Relaxed crystal structures

In2MoO6 (P63/mcm), relaxed in r2SCAN:
{"group": "P6_3/mcm", "cell": {"a": 5.144, "c": 9.344}, "sites": [["In", "4c", "1/3", "2/3", 0.25], ["Mo", "2b", 0, 0, 0], ["O", "12k", 0.3105, 0, 0.1146]]}

In2MoO6 (P2/c), relaxed in r2SCAN:
{"group": "P2/c", "cell": {"a": 7.329, "b": 5.132, "c": 11.71, "beta": 97.75}, "sites": [["In", "2e", 0, 0.786, 0.25], ["In", "2f", 0.5, 0.7125, 0.25], ["In", "4g", 0.2302, 0.2415, 0.108], ["Mo", "4g", 0.2692, 0.2682, 0.4015], ["O", "4g", 0.1596, 0.5603, 0.4452], ["O", "4g", 0.4977, 0.4104, 0.3847], ["O", "4g", 0.3093, 1.025, 0.2756], ["O", "4g", 0.0312, 0.0908, 0.3756], ["O", "4g", 0.2135, 0.5275, 0.2322], ["O", "4g", 0.3377, 0.1054, 0.5345]]}

In2MoO6 (C2/c), relaxed in r2SCAN:
{"group": "C2/c", "cell": {"a": 16.916, "b": 10.49, "c": 5.354, "beta": 114.05}, "sites": [["In", "4e", 0, 0.1361, 0.25], ["In", "4e", 0, 0.6025, 0.25], ["In", "8f", 0.1589, 0.3758, 0.4021], ["Mo", "8f", 0.1561, 0.1265, 0.9636], ["O", "8f", 0.112, 0.2124, 0.6528], ["O", "8f", 0.0646, 0.2637, 0.0857], ["O", "8f", 0.0759, 0.0254, 0.0036], ["O", "8f", 0.2337, 0.0184, 0.9433], ["O", "8f", 0.2268, 0.2242, 0.2459], ["O", "8f", 0.0909, 0.5234, 0.0905]]}

In2MoO6 (P21/c), no spin, relaxed in r2SCAN:
{"group": "P2_1/c", "cell": {"a": 6.718, "b": 5.151, "c": 15.016, "beta": 102.88}, "sites": [["In", "4e", 0.9094, 0.8235, 0.8189], ["In", "4e", 0.4081, 0.8235, 0.8165], ["Mo", "4e", 0.2299, 0.3057, 0.9579], ["O", "4e", 0.1265, -0.0229, 0.7542], ["O", "4e", 0.629, -0.0212, 0.7566], ["O", "4e", 0.2052, 0.6281, 0.9089], ["O", "4e", 0.7081, 0.6864, 0.9183], ["O", "4e", 0.9995, 0.1431, 0.9216], ["O", "4e", 0.4225, 0.1429, 0.9207]]}

In2MoO6 (P212121), relaxed in r2SCAN:
{"group": "P2_12_12_1", "cell": {"a": 8.845, "b": 10.359, "c": 4.831}, "sites": [["In", "4a", 0.357, 0.0944, -0.0033], ["In", "4a", 0.6834, 0.1548, 0.5056], ["Mo", "4a", -0.0074, 0.1262, -0.0018], ["O", "4a", 0.1638, 0.1807, 0.2303], ["O", "4a", 0.8575, 0.2158, 0.2301], ["O", "4a", 0.9794, 0.9681, 0.2098], ["O", "4a", 0.1555, 0.0572, 0.7754], ["O", "4a", 1.0077, 0.2813, 0.7804], ["O", "4a", 0.8462, 0.0492, 0.7747]]}

In2MoO6 (C2/c), relaxed in r2SCAN:
{"group": "C2/c", "cell": {"a": 15.289, "b": 5.471, "c": 5.421, "beta": 99.33}, "sites": [["In", "8f", 0.1854, 0.2694, 0.7224], ["Mo", "4e", 0, 0.186, 0.25], ["O", "8f", 0.0855, 0.3818, 0.2011], ["O", "8f", 0.0631, 0.8904, 0.0868], ["O", "8f", 0.2446, 0.9987, 0.4933]]}

In2MoO6 (Pbcn), relaxed in r2SCAN:
{"group": "Pbcn", "cell": {"a": 15.089, "b": 5.474, "c": 5.41}, "sites": [["In", "8d", 0.1853, 0.269, 0.6412], ["Mo", "4c", 0, 0.1867, 0.25], ["O", "8d", 0.0852, 0.3819, 0.159], ["O", "8d", 0.0632, 0.8902, 0.0578], ["O", "8d", 0.2448, 0.9979, 0.3887]]}

In2WO6 (Pbcn), no spin, relaxed in r2SCAN:
{"group": "Pbcn", "cell": {"a": 4.793, "b": 17.437, "c": 5.222}, "sites": [["In", "4c", 0, 0.0578, 0.25], ["In", "4c", 0, 0.7277, 0.25], ["W", "4c", 0, 0.3881, 0.25], ["O", "8d", 0.2814, 0.1274, 0.4493], ["O", "8d", 0.2514, 0.459, 0.3923], ["O", "8d", 0.2824, 0.8044, 0.4156]]}

In2WO6 (C2/c), no spin, relaxed in r2SCAN:
{"group": "C2/c", "cell": {"a": 15.25, "b": 5.455, "c": 5.427, "beta": 99.16}, "sites": [["In", "8f", 0.1854, 0.2741, 0.7231], ["W", "4e", 0, 0.1827, 0.25], ["O", "8f", 0.0866, 0.3829, 0.2026], ["O", "8f", 0.0624, 0.8899, 0.0887], ["O", "8f", 0.2425, 0.9988, 0.4919]]}

In2MoO6 (P41), relaxed in r2SCAN:
{"group": "P4_1", "cell": {"a": 5.448, "c": 30.235}, "sites": [["Mo", "4a", 0.2504, 0.3001, 0.0027], ["Mo", "4a", 0.7511, 0.9267, 0], ["In", "4a", 0.6502, 0.379, 0.094], ["In", "4a", 0.1327, 0.8511, 0.0941], ["In", "4a", 0.3546, 0.8466, 0.9087], ["In", "4a", 0.8722, 0.3739, 0.9083], ["O", "4a", 0.1554, 0.5009, 0.0439], ["O", "4a", 0.6702, 0.7361, 0.044], ["O", "4a", 0.8449, 0.7254, 0.9588], ["O", "4a", 0.33, 0.4916, 0.9587], ["O", "4a", 0.0581, 0.0104, 0.0331], ["O", "4a", 0.5575, 0.2286, 0.0327], ["O", "4a", 0.944, 0.216, 0.9694], ["O", "4a", 0.4443, -0.001, 0.9699], ["O", "4a", 0.3867, 0.1116, 0.1231], ["O", "4a", 0.8883, 0.1194, 0.1262], ["O", "4a", 0.3914, 0.6125, 0.1263], ["O", "4a", 0.8905, 0.6174, 0.1295]]}

In2MoO6 (C2/c), relaxed in r2SCAN+rVV10:
{"group": "C2/c", "cell": {"a": 15.195, "b": 5.452, "c": 5.39, "beta": 98.72}, "sites": [["In", "8f", 0.1851, 0.2704, 0.7247], ["Mo", "4e", 0, 0.1864, 0.25], ["O", "8f", 0.0862, 0.3826, 0.1981], ["O", "8f", 0.0628, 0.8897, 0.0868], ["O", "8f", 0.2438, 0.9991, 0.4935]]}

In2MoO6 (C2/c), relaxed in r2SCAN+rVV10:
{"group": "C2/c", "cell": {"a": 16.82, "b": 10.457, "c": 5.321, "beta": 113.73}, "sites": [["In", "4e", 0, 0.1358, 0.25], ["In", "4e", 0, 0.6026, 0.25], ["In", "8f", 0.1592, 0.3757, 0.4013], ["Mo", "8f", 0.1561, 0.1271, 0.9618], ["O", "8f", 0.1116, 0.2127, 0.6492], ["O", "8f", 0.0649, 0.2635, 0.0842], ["O", "8f", 0.0759, 0.0255, 0.0049], ["O", "8f", 0.2338, 0.0183, 0.9395], ["O", "8f", 0.2273, 0.2251, 0.2443], ["O", "8f", 0.091, 0.5236, 0.0913]]}

In2MoO6 (P2/c), relaxed in r2SCAN:
{"group": "P2/c", "cell": {"a": 7.053, "b": 5.852, "c": 11.114, "beta": 105.18}, "sites": [["In", "2e", 0, 0.1829, 0.25], ["In", "2f", 0.5, 0.298, 0.25], ["In", "4g", 0.3217, 0.1951, 0.908], ["Mo", "4g", 0.1792, 0.3281, 0.5794], ["O", "4g", 0.0057, 0.1449, 0.8858], ["O", "4g", 0.0399, 0.3926, 0.4138], ["O", "4g", 0.2864, 0.4138, 0.7483], ["O", "4g", 0.2898, 0.0885, 0.2928], ["O", "4g", 0.3473, 0.3972, 0.0621], ["O", "4g", 0.3542, 0.1255, 0.5537]]}

In2MoO6 (P2/c), relaxed in r2SCAN+rVV10:
{"group": "P2/c", "cell": {"a": 7.034, "b": 5.819, "c": 11.087, "beta": 105.24}, "sites": [["In", "2e", 0, 0.1831, 0.25], ["In", "2f", 0.5, 0.2979, 0.25], ["In", "4g", 0.3232, 0.1952, 0.9088], ["Mo", "4g", 0.1785, 0.3267, 0.5796], ["O", "4g", 0.0071, 0.1422, 0.8862], ["O", "4g", 0.039, 0.3933, 0.4136], ["O", "4g", 0.2853, 0.4138, 0.7485], ["O", "4g", 0.2901, 0.0879, 0.2924], ["O", "4g", 0.349, 0.4, 0.0622], ["O", "4g", 0.3535, 0.1221, 0.5535]]}
